Relaxed structures from a DFT study of H2O adsorbed on bare β-Mo2N(001)

They can include metastable forms and reference structures, such as a clean host or a free molecule. Learned potentials proposed many of the starting structures, and made any amorphous part.

A slab (H2Mo64N32O), relaxed in r2SCAN+rVV10 with the first 48 atoms held:
99
Lattice="12.0144 0 0 0 12.0144 0 0 0 23" pbc="T T F"
Mo 3.004 0 5
Mo 9.011 0 5
Mo 0 3.004 5
Mo 6.007 3.004 5
Mo 3.004 6.007 5
Mo 9.011 6.007 5
Mo 0 9.011 5
Mo 6.007 9.011 5
N 4.505 1.502 5.111
N 10.513 1.502 5.111
N 1.502 4.505 5.111
N 7.509 4.505 5.111
N 4.505 7.509 5.111
N 10.513 7.509 5.111
N 1.502 10.513 5.111
N 7.509 10.513 5.111
Mo 0 0 5.221
Mo 6.007 0 5.221
Mo 3.004 3.004 5.221
Mo 9.011 3.004 5.221
Mo 0 6.007 5.221
Mo 6.007 6.007 5.221
Mo 3.004 9.011 5.221
Mo 9.011 9.011 5.221
Mo 1.502 1.502 6.975
Mo 7.509 1.502 6.975
Mo 4.505 4.505 6.975
Mo 10.513 4.505 6.975
Mo 1.502 7.509 6.975
Mo 7.509 7.509 6.975
Mo 4.505 10.513 6.975
Mo 10.513 10.513 6.975
N 3.004 0 7.085
N 9.011 0 7.085
N 0 3.004 7.085
N 6.007 3.004 7.085
N 3.004 6.007 7.085
N 9.011 6.007 7.085
N 0 9.011 7.085
N 6.007 9.011 7.085
Mo 4.505 1.502 7.196
Mo 10.513 1.502 7.196
Mo 1.502 4.505 7.196
Mo 7.509 4.505 7.196
Mo 4.505 7.509 7.196
Mo 10.513 7.509 7.196
Mo 1.502 10.513 7.196
Mo 7.509 10.513 7.196
N 4.507 10.511 9.038
N 1.503 1.5 9.083
N 7.505 1.497 9.08
N 4.505 4.506 9.077
N 10.513 4.506 9.085
N 1.507 7.514 9.08
N 7.507 7.51 9.081
N 10.511 10.513 9.078
Mo -0.001 0.006 9.184
Mo 2.998 3.003 9.183
Mo 9.006 2.998 9.19
Mo 0.006 6.013 9.191
Mo 6.008 6.009 9.186
Mo 3.015 9.02 9.177
Mo 9.008 9.01 9.187
Mo 5.998 12.001 9.178
Mo 9.01 -0.001 9.307
Mo -0.001 3.004 9.31
Mo 6.009 3.005 9.305
Mo 3.004 6.007 9.306
Mo 9.011 6.007 9.309
Mo 6 9.02 9.318
Mo 12.013 9.01 9.305
Mo 3.015 12.004 9.316
Mo 4.513 1.52 10.968
Mo 10.518 1.501 10.97
Mo 1.502 4.499 10.971
Mo 7.507 4.512 10.971
Mo 4.495 7.494 10.967
Mo 10.505 7.511 10.971
Mo 1.484 10.504 10.968
Mo 7.523 10.523 10.969
Mo 1.516 1.487 11.073
Mo 7.53 1.528 11.069
Mo 4.508 4.503 11.067
Mo 10.512 4.504 11.071
Mo 1.474 7.486 11.069
Mo 7.505 7.513 11.069
Mo 4.509 10.519 11.098
Mo 10.517 10.509 11.067
N 6.019 0.014 11.331
N 2.993 9.001 11.331
N 12.012 0.001 11.365
N 3.003 3.006 11.364
N 9.019 3.014 11.377
N 6.007 6.007 11.368
N 12.002 5.998 11.377
N 9.01 9.012 11.369
O 4.451 10.496 13.375
H 3.626 10.036 13.587
H 4.328 11.407 13.67

A slab (H2Mo64N32O), relaxed in r2SCAN+rVV10 with the first 48 atoms held:
99
Lattice="12.0144 0 0 0 12.0144 0 0 0 23" pbc="T T F"
Mo 3.004 0 5
Mo 9.011 0 5
Mo 0 3.004 5
Mo 6.007 3.004 5
Mo 3.004 6.007 5
Mo 9.011 6.007 5
Mo 0 9.011 5
Mo 6.007 9.011 5
N 4.505 1.502 5.111
N 10.513 1.502 5.111
N 1.502 4.505 5.111
N 7.509 4.505 5.111
N 4.505 7.509 5.111
N 10.513 7.509 5.111
N 1.502 10.513 5.111
N 7.509 10.513 5.111
Mo 0 0 5.221
Mo 6.007 0 5.221
Mo 3.004 3.004 5.221
Mo 9.011 3.004 5.221
Mo 0 6.007 5.221
Mo 6.007 6.007 5.221
Mo 3.004 9.011 5.221
Mo 9.011 9.011 5.221
Mo 1.502 1.502 6.975
Mo 7.509 1.502 6.975
Mo 4.505 4.505 6.975
Mo 10.513 4.505 6.975
Mo 1.502 7.509 6.975
Mo 7.509 7.509 6.975
Mo 4.505 10.513 6.975
Mo 10.513 10.513 6.975
N 3.004 0 7.085
N 9.011 0 7.085
N 0 3.004 7.085
N 6.007 3.004 7.085
N 3.004 6.007 7.085
N 9.011 6.007 7.085
N 0 9.011 7.085
N 6.007 9.011 7.085
Mo 4.505 1.502 7.196
Mo 10.513 1.502 7.196
Mo 1.502 4.505 7.196
Mo 7.509 4.505 7.196
Mo 4.505 7.509 7.196
Mo 10.513 7.509 7.196
Mo 1.502 10.513 7.196
Mo 7.509 10.513 7.196
N 4.506 10.51 9.038
N 1.503 1.5 9.084
N 7.505 1.497 9.081
N 4.505 4.505 9.077
N 10.514 4.507 9.086
N 1.507 7.514 9.079
N 7.508 7.51 9.081
N 10.512 10.513 9.078
Mo 0 0.007 9.184
Mo 2.998 3.003 9.184
Mo 9.007 2.999 9.19
Mo 0.007 6.015 9.191
Mo 6.01 6.007 9.184
Mo 3.014 9.02 9.173
Mo 9.009 9.01 9.187
Mo 5.996 11.999 9.178
Mo 9.011 -0.001 9.307
Mo 0 3.004 9.31
Mo 6.01 3.006 9.305
Mo 3.003 6.006 9.306
Mo 9.011 6.008 9.31
Mo 6.001 9.021 9.318
Mo 12.011 9.009 9.305
Mo 3.015 12.006 9.316
Mo 4.514 1.518 10.969
Mo 10.52 1.501 10.97
Mo 1.503 4.498 10.971
Mo 7.508 4.512 10.97
Mo 4.497 7.494 10.966
Mo 10.505 7.511 10.971
Mo 1.485 10.504 10.967
Mo 7.522 10.523 10.97
Mo 1.518 1.486 11.074
Mo 7.532 1.531 11.068
Mo 4.507 4.508 11.067
Mo 10.511 4.502 11.072
Mo 1.474 7.483 11.069
Mo 7.501 7.516 11.07
Mo 4.507 10.523 11.1
Mo 10.516 10.509 11.067
N 6.023 0.015 11.329
N 2.994 9 11.325
N 12.012 0 11.364
N 3.004 3.007 11.364
N 9.019 3.014 11.379
N 6.009 6.007 11.367
N 12.001 5.996 11.377
N 9.01 9.011 11.369
O 4.399 10.519 13.379
H 3.719 9.856 13.571
H 4.009 11.369 13.624

A slab (H2Mo64N32O), relaxed in r2SCAN+rVV10 with the first 48 atoms held:
99
Lattice="12.0144 0 0 0 12.0144 0 0 0 23" pbc="T T F"
Mo 3.004 0 5
Mo 9.011 0 5
Mo 0 3.004 5
Mo 6.007 3.004 5
Mo 3.004 6.007 5
Mo 9.011 6.007 5
Mo 0 9.011 5
Mo 6.007 9.011 5
N 4.505 1.502 5.111
N 10.513 1.502 5.111
N 1.502 4.505 5.111
N 7.509 4.505 5.111
N 4.505 7.509 5.111
N 10.513 7.509 5.111
N 1.502 10.513 5.111
N 7.509 10.513 5.111
Mo 0 0 5.221
Mo 6.007 0 5.221
Mo 3.004 3.004 5.221
Mo 9.011 3.004 5.221
Mo 0 6.007 5.221
Mo 6.007 6.007 5.221
Mo 3.004 9.011 5.221
Mo 9.011 9.011 5.221
Mo 1.502 1.502 6.975
Mo 7.509 1.502 6.975
Mo 4.505 4.505 6.975
Mo 10.513 4.505 6.975
Mo 1.502 7.509 6.975
Mo 7.509 7.509 6.975
Mo 4.505 10.513 6.975
Mo 10.513 10.513 6.975
N 3.004 0 7.085
N 9.011 0 7.085
N 0 3.004 7.085
N 6.007 3.004 7.085
N 3.004 6.007 7.085
N 9.011 6.007 7.085
N 0 9.011 7.085
N 6.007 9.011 7.085
Mo 4.505 1.502 7.196
Mo 10.513 1.502 7.196
Mo 1.502 4.505 7.196
Mo 7.509 4.505 7.196
Mo 4.505 7.509 7.196
Mo 10.513 7.509 7.196
Mo 1.502 10.513 7.196
Mo 7.509 10.513 7.196
N 1.506 1.501 9.078
N 7.505 1.502 9.078
N 4.506 4.501 9.079
N 10.511 4.505 9.08
N 1.501 7.51 9.079
N 7.508 7.507 9.08
N 4.504 10.516 9.077
N 10.514 10.512 9.079
Mo 6.005 0.005 9.193
Mo 3.011 2.998 9.197
Mo 9.009 3.004 9.182
Mo 6.009 6.005 9.182
Mo 12.011 6.01 9.184
Mo 3.001 9.012 9.183
Mo 9.013 9.007 9.183
Mo 0.003 12.012 9.183
Mo 3.005 0.001 9.315
Mo 0.002 3.006 9.305
Mo 6.006 3.003 9.315
Mo 3 6.006 9.305
Mo 9.009 6.005 9.309
Mo 0.002 9.013 9.308
Mo 6.01 9.014 9.306
Mo 9.01 12.01 9.304
Mo 4.503 1.498 11.008
Mo 10.512 1.5 10.97
Mo 1.494 4.512 10.977
Mo 7.504 4.499 10.974
Mo 4.503 7.509 10.971
Mo 10.511 7.508 10.975
Mo 1.502 10.512 10.968
Mo 7.515 10.507 10.976
Mo 1.47 1.512 11.064
Mo 7.542 1.498 11.066
Mo 4.5 4.542 11.066
Mo 10.514 4.501 11.07
Mo 1.508 7.508 11.069
Mo 7.506 7.51 11.069
Mo 4.519 10.487 11.064
Mo 10.511 10.518 11.069
N 2.987 3.022 11.361
N 9.018 3.007 11.368
N 6.011 6.014 11.368
N 12.01 6.013 11.365
N 3.004 9.011 11.37
N 9.016 9.007 11.365
N 6.025 11.999 11.354
N 12.012 12.012 11.37
O 4.463 1.52 13.295
H 3.949 2.32 13.484
H 5.369 1.715 13.571

A slab (H2Mo64N32O), relaxed in rev-vdW-DF2 with the first 48 atoms held:
99
Lattice="12.0456 0 0 0 12.0456 0 0 0 23.0598" pbc="T T F"
Mo 3.012 0 5.013
Mo 9.034 0 5.013
Mo 0 3.012 5.013
Mo 6.023 3.012 5.013
Mo 3.012 6.023 5.013
Mo 9.034 6.023 5.013
Mo 0 9.034 5.013
Mo 6.023 9.034 5.013
N 4.517 1.506 5.124
N 10.54 1.506 5.124
N 1.506 4.517 5.124
N 7.529 4.517 5.124
N 4.517 7.529 5.124
N 10.54 7.529 5.124
N 1.506 10.54 5.124
N 7.529 10.54 5.124
Mo 0 0 5.235
Mo 6.023 0 5.235
Mo 3.012 3.012 5.235
Mo 9.034 3.012 5.235
Mo 0 6.023 5.235
Mo 6.023 6.023 5.235
Mo 3.012 9.034 5.235
Mo 9.034 9.034 5.235
Mo 1.506 1.506 6.993
Mo 7.529 1.506 6.993
Mo 4.517 4.517 6.993
Mo 10.54 4.517 6.993
Mo 1.506 7.529 6.993
Mo 7.529 7.529 6.993
Mo 4.517 10.54 6.993
Mo 10.54 10.54 6.993
N 3.012 0 7.103
N 9.034 0 7.103
N 0 3.012 7.103
N 6.023 3.012 7.103
N 3.012 6.023 7.103
N 9.034 6.023 7.103
N 0 9.034 7.103
N 6.023 9.034 7.103
Mo 4.517 1.506 7.215
Mo 10.54 1.506 7.215
Mo 1.506 4.517 7.215
Mo 7.529 4.517 7.215
Mo 4.517 7.529 7.215
Mo 10.54 7.529 7.215
Mo 1.506 10.54 7.215
Mo 7.529 10.54 7.215
N 1.507 1.504 9.11
N 7.526 1.502 9.106
N 4.517 4.517 9.104
N 10.541 4.518 9.11
N 1.509 7.532 9.105
N 7.527 7.53 9.108
N 4.518 10.537 9.068
N 10.539 10.54 9.104
Mo 0 0.006 9.206
Mo 3.007 3.01 9.207
Mo 9.031 3.008 9.211
Mo 0.006 6.029 9.212
Mo 6.025 6.023 9.207
Mo 3.02 9.042 9.197
Mo 9.032 9.034 9.209
Mo 6.013 12.034 9.2
Mo 0 3.012 9.33
Mo 6.024 3.014 9.325
Mo 3.012 6.023 9.326
Mo 9.034 6.024 9.329
Mo 6.016 9.043 9.337
Mo 12.043 9.033 9.325
Mo 3.021 12.038 9.335
Mo 9.033 12.044 9.327
Mo 4.523 1.521 11.008
Mo 10.545 1.506 11.009
Mo 1.506 4.512 11.011
Mo 7.528 4.522 11.009
Mo 4.511 7.514 11.006
Mo 10.534 7.529 11.011
Mo 1.489 10.534 11.005
Mo 7.541 10.548 11.009
Mo 1.519 1.493 11.108
Mo 7.547 1.529 11.101
Mo 4.518 4.519 11.1
Mo 10.539 4.515 11.104
Mo 1.484 7.508 11.102
Mo 7.522 7.533 11.103
Mo 4.515 10.55 11.133
Mo 10.541 10.537 11.1
N 6.037 0.012 11.346
N 3.003 9.024 11.346
N 12.042 0 11.382
N 3.012 3.016 11.382
N 9.041 3.019 11.396
N 6.024 6.022 11.386
N 12.036 6.014 11.393
N 9.034 9.034 11.387
O 4.379 10.591 13.418
H 3.739 9.885 13.644
H 3.924 11.433 13.624

A slab (H2Mo64N32O), relaxed in vdW-DF2 with the first 48 atoms held:
99
Lattice="12.3616 0 0 0 12.3616 0 0 0 23.6647" pbc="T T F"
Mo 3.091 0 5.145
Mo 9.271 0 5.145
Mo 0 3.091 5.145
Mo 6.181 3.091 5.145
Mo 3.091 6.181 5.145
Mo 9.271 6.181 5.145
Mo 0 9.271 5.145
Mo 6.181 9.271 5.145
N 4.635 1.545 5.259
N 10.817 1.545 5.259
N 1.545 4.635 5.259
N 7.726 4.635 5.259
N 4.635 7.726 5.259
N 10.817 7.726 5.259
N 1.545 10.817 5.259
N 7.726 10.817 5.259
Mo 0 0 5.372
Mo 6.181 0 5.372
Mo 3.091 3.091 5.372
Mo 9.271 3.091 5.372
Mo 0 6.181 5.372
Mo 6.181 6.181 5.372
Mo 3.091 9.271 5.372
Mo 9.271 9.271 5.372
Mo 1.545 1.545 7.177
Mo 7.726 1.545 7.177
Mo 4.635 4.635 7.177
Mo 10.817 4.635 7.177
Mo 1.545 7.726 7.177
Mo 7.726 7.726 7.177
Mo 4.635 10.817 7.177
Mo 10.817 10.817 7.177
N 3.091 0 7.29
N 9.271 0 7.29
N 0 3.091 7.29
N 6.181 3.091 7.29
N 3.091 6.181 7.29
N 9.271 6.181 7.29
N 0 9.271 7.29
N 6.181 9.271 7.29
Mo 4.635 1.545 7.404
Mo 10.817 1.545 7.404
Mo 1.545 4.635 7.404
Mo 7.726 4.635 7.404
Mo 4.635 7.726 7.404
Mo 10.817 7.726 7.404
Mo 1.545 10.817 7.404
Mo 7.726 10.817 7.404
N 4.637 10.815 9.313
N 1.547 1.544 9.362
N 7.72 1.538 9.361
N 4.635 4.636 9.357
N 10.817 4.636 9.367
N 1.552 7.733 9.36
N 7.724 7.728 9.362
N 10.816 10.817 9.357
Mo 0.001 0.006 9.457
Mo 3.085 3.089 9.457
Mo 9.265 3.085 9.466
Mo 0.007 6.189 9.466
Mo 6.183 6.183 9.46
Mo 3.104 9.283 9.451
Mo 9.269 9.27 9.461
Mo 6.168 12.347 9.452
Mo 9.271 0 9.617
Mo 0 3.091 9.621
Mo 6.183 3.093 9.615
Mo 3.09 6.18 9.617
Mo 9.271 6.181 9.62
Mo 6.173 9.28 9.629
Mo 12.359 9.269 9.616
Mo 3.101 12.352 9.628
Mo 10.825 1.544 11.319
Mo 4.646 1.565 11.318
Mo 1.547 4.628 11.32
Mo 7.724 4.644 11.319
Mo 4.623 7.709 11.316
Mo 10.808 7.728 11.32
Mo 1.525 10.806 11.317
Mo 7.743 10.83 11.317
Mo 1.559 1.532 11.415
Mo 7.757 1.579 11.412
Mo 4.638 4.635 11.408
Mo 10.816 4.634 11.415
Mo 1.512 7.695 11.412
Mo 7.719 7.733 11.412
Mo 4.638 10.819 11.437
Mo 10.818 10.814 11.409
N 6.196 0.018 11.652
N 12.359 0.001 11.69
N 3.09 3.094 11.689
N 9.283 3.104 11.708
N 6.18 6.181 11.694
N 12.347 6.168 11.707
N 3.075 9.258 11.652
N 9.271 9.272 11.695
O 4.62 10.798 13.79
H 3.768 10.436 14.099
H 4.679 11.703 14.145

A slab (H2Mo64N32O), relaxed in RPBE with the first 48 atoms held:
99
Lattice="12.137 0 0 0 12.137 0 0 0 23.2346" pbc="T T F"
Mo 3.035 0 5.051
Mo 9.103 0 5.051
Mo 0 3.035 5.051
Mo 6.068 3.035 5.051
Mo 3.035 6.068 5.051
Mo 9.103 6.068 5.051
Mo 0 9.103 5.051
Mo 6.068 9.103 5.051
N 4.551 1.517 5.163
N 10.62 1.517 5.163
N 1.517 4.551 5.163
N 7.586 4.551 5.163
N 4.551 7.586 5.163
N 10.62 7.586 5.163
N 1.517 10.62 5.163
N 7.586 10.62 5.163
Mo 0 0 5.274
Mo 6.068 0 5.274
Mo 3.035 3.035 5.274
Mo 9.103 3.035 5.274
Mo 0 6.068 5.274
Mo 6.068 6.068 5.274
Mo 3.035 9.103 5.274
Mo 9.103 9.103 5.274
Mo 1.517 1.517 7.046
Mo 7.586 1.517 7.046
Mo 4.551 4.551 7.046
Mo 10.62 4.551 7.046
Mo 1.517 7.586 7.046
Mo 7.586 7.586 7.046
Mo 4.551 10.62 7.046
Mo 10.62 10.62 7.046
N 3.035 0 7.157
N 9.103 0 7.157
N 0 3.035 7.157
N 6.068 3.035 7.157
N 3.035 6.068 7.157
N 9.103 6.068 7.157
N 0 9.103 7.157
N 6.068 9.103 7.157
Mo 4.551 1.517 7.269
Mo 10.62 1.517 7.269
Mo 1.517 4.551 7.269
Mo 7.586 4.551 7.269
Mo 4.551 7.586 7.269
Mo 10.62 7.586 7.269
Mo 1.517 10.62 7.269
Mo 7.586 10.62 7.269
N 4.553 10.617 9.149
N 1.518 1.516 9.184
N 7.584 1.514 9.178
N 4.551 4.551 9.177
N 10.62 4.552 9.184
N 1.52 7.589 9.178
N 7.585 7.587 9.181
N 10.619 10.62 9.178
Mo -0.001 0.006 9.295
Mo 3.029 3.034 9.295
Mo 9.1 3.031 9.298
Mo 0.005 6.074 9.298
Mo 6.071 6.069 9.295
Mo 3.044 9.111 9.29
Mo 9.101 9.102 9.298
Mo 6.059 12.124 9.288
Mo 9.103 0 9.401
Mo 0 3.035 9.405
Mo 6.072 3.038 9.399
Mo 3.033 6.067 9.4
Mo 9.103 6.069 9.405
Mo 6.063 9.112 9.414
Mo 12.133 9.1 9.4
Mo 3.044 12.13 9.412
Mo 4.557 1.532 11.09
Mo 10.626 1.516 11.092
Mo 1.518 4.546 11.094
Mo 7.584 4.557 11.092
Mo 4.545 7.572 11.088
Mo 10.614 7.588 11.094
Mo 1.502 10.614 11.089
Mo 7.597 10.628 11.092
Mo 1.532 1.504 11.186
Mo 7.605 1.542 11.178
Mo 10.619 4.55 11.183
Mo 4.553 4.553 11.179
Mo 1.494 7.565 11.179
Mo 7.579 7.591 11.181
Mo 4.548 10.63 11.218
Mo 10.622 10.617 11.179
N 6.084 0.014 11.453
N 12.134 0.001 11.493
N 3.035 3.038 11.493
N 9.11 3.043 11.502
N 6.07 6.068 11.495
N 12.127 6.06 11.5
N 3.023 9.09 11.46
N 9.102 9.103 11.496
O 4.436 10.668 13.605
H 3.757 9.997 13.805
H 3.998 11.521 13.786
